Relaxed surfaces of Ga7AlAs8 (F-43m)

Miller indices refer to the conventional cell with roughly a = 11.5 Å. A slab's termination, or an adsorbate's site, needn't be the most stable one. Unless it was free, the lattice is the bulk crystal's, which may come from another functional.

A (110) slab (3 Al, 24 As and 21 Ga atoms), relaxed in r2SCAN with the first 16 atoms held:
48
Lattice="8.0168 0 0 0 11.3375 0 0 0 23.9629" pbc="T T F"
As 0 1.417 10.98
As 4.008 1.416 10.978
Ga 2.006 2.834 10.982
Ga 6.011 2.834 10.982
As 0 7.085 10.982
As 4.008 7.086 10.98
Ga 2.002 8.503 10.978
Ga 6.015 8.503 10.978
Ga 0 0 12.985
Ga 4.008 0.003 12.985
As 2.002 4.253 12.985
As 6.014 4.253 12.985
Al 0 5.669 12.985
Ga 4.008 5.666 12.985
As 2.004 9.92 12.985
As 6.013 9.92 12.985
As 0 1.263 6.76
As 4.008 1.275 6.766
As 0 6.931 6.751
As 4.008 6.932 6.762
Ga 2.001 2.449 7.43
Ga 6.016 2.449 7.43
Ga 2.001 8.116 7.422
Ga 6.016 8.116 7.422
Ga 0 0.039 8.914
Al 4.008 0.045 8.904
Ga 0 5.719 8.909
Ga 4.008 5.713 8.913
As 2.003 4.292 8.992
As 6.014 4.292 8.992
As 2.006 9.958 8.988
As 6.01 9.958 8.988
As 4.008 1.449 14.987
As 0 1.453 14.977
As 0 7.121 14.974
As 4.008 7.122 14.978
Ga 2.006 2.876 15.05
Ga 6.011 2.876 15.05
Ga 2.005 8.549 15.058
Ga 6.012 8.549 15.058
Ga 0 5.283 16.546
Ga 4.008 5.282 16.546
Al 4.008 10.94 16.545
Ga 0 10.954 16.552
As 2.005 4.095 17.206
As 6.012 4.095 17.206
As 1.998 9.765 17.21
As 6.019 9.765 17.21

A (100) slab (2 Al, 16 As and 14 Ga atoms), relaxed in r2SCAN:
32
Lattice="8.0168 0 0 0 8.0168 0 0 0 25.2775" pbc="T T F"
Ga 6.015 2.01 8.144
Ga 2.002 6.007 8.144
As 0.267 2.002 8.283
As 3.75 2.001 8.291
As 4.267 6.016 8.291
As 7.75 6.015 8.283
Ga 0 0 9.8
Ga 4.008 0 9.814
Ga 0 4.008 9.797
Al 4.008 4.008 9.785
As 2 0.002 11.236
As 2.01 4.008 11.221
As 6.007 4.009 11.221
As 6.017 8.015 11.236
Ga 1.998 2.011 12.639
Ga 6.02 2.01 12.639
Ga 1.997 6.006 12.639
Ga 6.019 6.006 12.639
As 4.01 2.008 14.041
As 4.007 6.008 14.041
As 0 1.999 14.057
As 0 6.018 14.057
Al 0 0 15.493
Ga 4.008 0 15.464
Ga 0 4.008 15.481
Ga 4.008 4.008 15.478
As 6.009 0.259 16.986
As 6.01 3.742 16.995
As 2.006 4.275 16.995
As 2.007 7.758 16.986
Ga 1.998 2.006 17.133
Ga 6.018 6.01 17.133

A (331) slab (4 Al, 32 As and 28 Ga atoms), relaxed in r2SCAN with the first 32 atoms held:
64
Lattice="8.0168 0 0 4.0084 17.4723 0 0 0 23.3705" pbc="T T F"
Ga 4.008 7.354 9.573
Al 8.017 7.357 9.573
Ga 6.011 16.092 9.571
Ga 10.023 16.092 9.571
As 2.002 5.979 9.898
As 6.014 5.979 9.898
As 4.008 14.713 9.9
As 8.017 14.713 9.898
Ga 4.008 1.842 10.873
Ga 8.017 1.839 10.873
Ga 6.015 10.576 10.875
Ga 10.019 10.576 10.875
As 2.004 0.46 11.198
As 6.013 0.46 11.198
As 4.008 9.196 11.199
As 8.017 9.194 11.197
Ga 2.006 5.057 12.172
Ga 6.011 5.057 12.172
Al 4.008 13.794 12.174
Ga 8.017 13.791 12.174
As 4.008 3.678 12.501
As 8.017 3.678 12.499
As 6.011 12.416 12.499
As 10.023 12.416 12.499
Ga 4.008 8.276 13.474
Ga 8.017 8.279 13.474
Ga 6.011 17.013 13.476
Ga 10.023 17.013 13.476
As 2.004 6.897 13.799
As 6.013 6.897 13.799
As 4.008 15.631 13.798
As 8.017 15.633 13.8
As 4.008 7.931 7.111
As 8.017 7.939 7.127
As 6.013 16.674 7.11
As 10.021 16.674 7.11
Al 4.008 0.481 7.43
Ga 8.017 0.474 7.377
Ga 6.009 9.216 7.403
Ga 10.025 9.216 7.403
As 4.008 2.707 8.413
As 8.017 2.686 8.412
As 6.016 11.429 8.413
As 10.018 11.429 8.413
Ga 1.997 3.993 8.624
Ga 6.02 3.993 8.624
Ga 4.008 12.719 8.633
Ga 8.017 12.737 8.609
Ga 8.017 2.534 14.844
Al 4.008 2.556 14.818
Ga 6.025 11.259 14.833
Ga 10.009 11.259 14.833
As 2.01 1.214 15.209
As 6.007 1.214 15.209
As 4.008 9.942 15.22
As 8.017 9.917 15.254
Ga 2 5.334 15.685
Ga 6.016 5.334 15.685
Ga 4.008 14.074 15.689
Ga 8.017 14.07 15.688
As 4.008 4.367 16.548
As 8.017 4.366 16.568
As 6.013 13.095 16.554
As 10.021 13.095 16.554

A (311) slab (3 Al, 24 As and 21 Ga atoms), relaxed in r2SCAN with the first 16 atoms held:
48
Lattice="8.0168 0 0 -4.0084 13.2944 0 0 0 22.9141" pbc="T T F"
As 4.008 0 10.388
As -2.004 6.647 10.388
As 2.004 6.647 10.388
As -4.008 13.292 10.389
Ga 2.002 4.228 10.815
Ga 6.015 4.228 10.815
Ga 0 10.876 10.818
Al 4.008 10.877 10.816
As 0 3.627 12.1
As 4.008 3.626 12.098
As -2.006 10.274 12.096
As 2.006 10.274 12.096
Ga 0 1.21 12.522
Ga 4.008 1.209 12.525
Ga -2.002 7.857 12.526
Ga 2.002 7.857 12.526
As 0.73 6.107 6.82
As 3.27 6.142 6.818
As -1.27 12.756 6.821
As 1.267 12.775 6.828
Ga 0.125 4.007 7.789
Al 3.883 4.043 7.814
Ga -1.878 10.658 7.793
Ga 1.886 10.677 7.8
As 6.014 3.074 8.557
As 4.011 9.723 8.572
As 2.009 2.843 8.708
As 0.006 9.494 8.717
Ga 5.957 0.535 9.027
Ga 3.951 7.173 9.019
Ga 2.05 0.406 9.055
Ga 0.046 7.052 9.052
As 5.997 0.529 13.772
As 2.02 0.6 13.78
As 0.015 7.249 13.783
As 3.993 7.182 13.773
Ga 4.017 4.725 14.341
Ga 2.006 11.363 14.343
Al -0.026 4.852 14.353
Ga -2.025 11.503 14.364
Ga 1.219 2.241 15.399
Ga 6.754 2.204 15.365
Ga -0.78 8.902 15.398
Ga 4.754 8.857 15.368
As 2.015 4.44 15.702
As 5.984 4.405 15.731
As 0.013 11.105 15.733
As 3.977 11.062 15.741
